Relaxed surfaces of NbGaCo2 (P4/mmm)

Miller indices refer to the conventional cell with roughly a = 4.2 Å, c = 3.0 Å. A slab's termination, or an adsorbate's site, needn't be the most stable one. Unless it was free, the lattice is the bulk crystal's, which may come from another functional.

A (111) slab (8 Co, 4 Ga and 4 Nb atoms, net moment 1.5 μB), relaxed in RPBE:
16
Lattice="5.2233 0 0 1.8305 4.892 0 0 0 21.2134" pbc="T T F"
Ga 1.729 1.199 7.291
Nb 5.266 3.652 7.348
Co 4.355 1.231 7.593
Co 2.679 3.647 7.593
Nb 3.41 2.365 9.514
Co 6.018 2.441 9.49
Co 4.395 4.781 9.49
Ga 6.971 4.834 9.588
Ga 5.038 3.494 11.626
Co 4.16 0.996 11.724
Nb 1.545 1.071 11.7
Co 2.391 3.548 11.724
Co 5.823 2.205 13.621
Co 4.106 4.681 13.621
Ga 3.226 2.237 13.923
Nb 6.743 4.676 13.865

A (111) slab with N added as an adsorbate (24 Co, 12 Ga, 1 N and 12 Nb atoms, net moment 5.8 μB), relaxed in RPBE with the first 24 atoms held:
49
Lattice="7.0538 4.892 0 -1.5622 9.784 0 0 0 21.2134" pbc="T T F"
Ga 1.729 1.199 6.041
Ga 3.56 6.091 6.041
Ga 5.39 10.983 6.041
Nb 0.043 3.652 6.098
Nb 5.266 3.652 6.098
Nb 1.873 8.544 6.098
Co 2.679 3.647 6.343
Co 0.962 6.123 6.343
Co 6.185 6.123 6.343
Co -0.713 8.539 6.343
Co 4.51 8.539 6.343
Co 2.793 11.015 6.343
Co 0.795 2.441 8.24
Co 4.395 4.781 8.24
Co 2.625 7.333 8.24
Co 1.002 9.673 8.24
Co 6.225 9.673 8.24
Co 4.456 12.225 8.24
Nb 3.41 2.365 8.264
Ga 1.747 4.834 8.338
Ga 6.971 4.834 8.338
Nb 0.017 7.257 8.264
Nb 5.241 7.257 8.264
Ga 3.578 9.726 8.338
Ga -0.175 3.513 10.337
Ga 1.667 8.389 10.337
Ga 5.053 3.504 10.384
Co 0.791 5.904 10.44
Co 5.984 5.901 10.443
Nb 3.382 5.979 10.425
Co -0.992 8.428 10.443
Co 4.244 8.456 10.44
Nb 5.223 10.856 10.425
Co 2.388 3.53 10.486
Co 2.581 10.784 10.486
Nb 1.544 1.071 10.585
Co 4.077 4.761 12.349
Co 4.326 11.934 12.349
Co 0.534 2.559 12.449
Co 2.474 7.122 12.352
Co 1.021 9.387 12.449
Co 5.976 9.605 12.352
Nb 6.747 4.679 12.626
Nb 1.536 4.764 12.633
Nb 3.438 9.552 12.633
Ga 3.412 2.366 12.651
Ga -0.157 7.13 12.673
Ga 5.061 7.138 12.673
N 1.275 0.885 12.801

A (111) slab with N added as an adsorbate (24 Co, 12 Ga, 1 N and 12 Nb atoms, net moment 4.8 μB), relaxed in RPBE with the first 24 atoms held:
49
Lattice="7.0538 4.892 0 -1.5622 9.784 0 0 0 21.2134" pbc="T T F"
Ga 1.729 1.199 6.041
Ga 3.56 6.091 6.041
Ga 5.39 10.983 6.041
Nb 0.043 3.652 6.098
Nb 5.266 3.652 6.098
Nb 1.873 8.544 6.098
Co 2.679 3.647 6.343
Co 0.962 6.123 6.343
Co 6.185 6.123 6.343
Co -0.713 8.539 6.343
Co 4.51 8.539 6.343
Co 2.793 11.015 6.343
Co 0.795 2.441 8.24
Co 4.395 4.781 8.24
Co 2.625 7.333 8.24
Co 1.002 9.673 8.24
Co 6.225 9.673 8.24
Co 4.456 12.225 8.24
Nb 3.41 2.365 8.264
Ga 1.747 4.834 8.338
Ga 6.971 4.834 8.338
Nb 0.017 7.257 8.264
Nb 5.241 7.257 8.264
Ga 3.578 9.726 8.338
Ga -0.191 3.54 10.341
Ga 5.054 3.505 10.346
Ga 1.686 8.364 10.341
Nb 1.52 1.054 10.433
Co 5.981 5.905 10.435
Co -0.99 8.425 10.435
Co 2.388 3.506 10.493
Co 0.775 5.902 10.459
Nb 3.402 5.919 10.496
Co 4.237 8.442 10.459
Co 2.559 10.792 10.493
Nb 5.173 10.896 10.496
Co 0.503 2.299 12.327
Co 0.767 9.45 12.327
Co 2.486 7.051 12.362
Co 5.913 9.641 12.362
Co 3.969 4.33 12.459
Co 3.884 11.984 12.459
Nb 1.498 4.658 12.634
Ga -0.117 7.112 12.628
Ga 5.057 7.183 12.628
Nb 3.326 9.555 12.634
Ga 2.948 2.045 12.732
Nb 6.796 4.713 12.701
N 5.423 3.761 13.537

A (111) slab (24 Co, 12 Ga and 12 Nb atoms, net moment 4.7 μB), relaxed in RPBE with the first 24 atoms held:
48
Lattice="7.0538 4.892 0 -1.5622 9.784 0 0 0 21.2134" pbc="T T F"
Ga 1.729 1.199 6.041
Ga 3.56 6.091 6.041
Ga 5.39 10.983 6.041
Nb 0.043 3.652 6.098
Nb 5.266 3.652 6.098
Nb 1.873 8.544 6.098
Co 2.679 3.647 6.343
Co 0.962 6.123 6.343
Co 6.185 6.123 6.343
Co -0.713 8.539 6.343
Co 4.51 8.539 6.343
Co 2.793 11.015 6.343
Co 0.795 2.441 8.24
Co 4.395 4.781 8.24
Co 2.625 7.333 8.24
Co 1.002 9.673 8.24
Co 6.225 9.673 8.24
Co 4.456 12.225 8.24
Nb 3.41 2.365 8.264
Ga 1.747 4.834 8.338
Ga 6.971 4.834 8.338
Nb 0.017 7.257 8.264
Nb 5.241 7.257 8.264
Ga 3.578 9.726 8.338
Nb 1.54 1.068 10.449
Ga -0.188 3.492 10.376
Ga 5.033 3.491 10.376
Ga 1.642 8.384 10.376
Co 2.384 3.542 10.474
Co 0.76 5.886 10.474
Co 5.984 5.883 10.474
Nb 3.372 5.96 10.451
Co -1.009 8.435 10.474
Co 4.217 8.433 10.474
Co 2.591 10.775 10.474
Nb 5.202 10.853 10.451
Co 0.589 2.201 12.367
Co 4.1 4.675 12.37
Co 2.423 7.093 12.369
Co 0.705 9.565 12.367
Co 5.93 9.568 12.369
Co 4.253 11.986 12.37
Nb 1.517 4.675 12.619
Nb 6.738 4.673 12.619
Nb 3.348 9.567 12.619
Ga 3.216 2.23 12.667
Ga -0.175 7.123 12.672
Ga 5.048 7.124 12.672
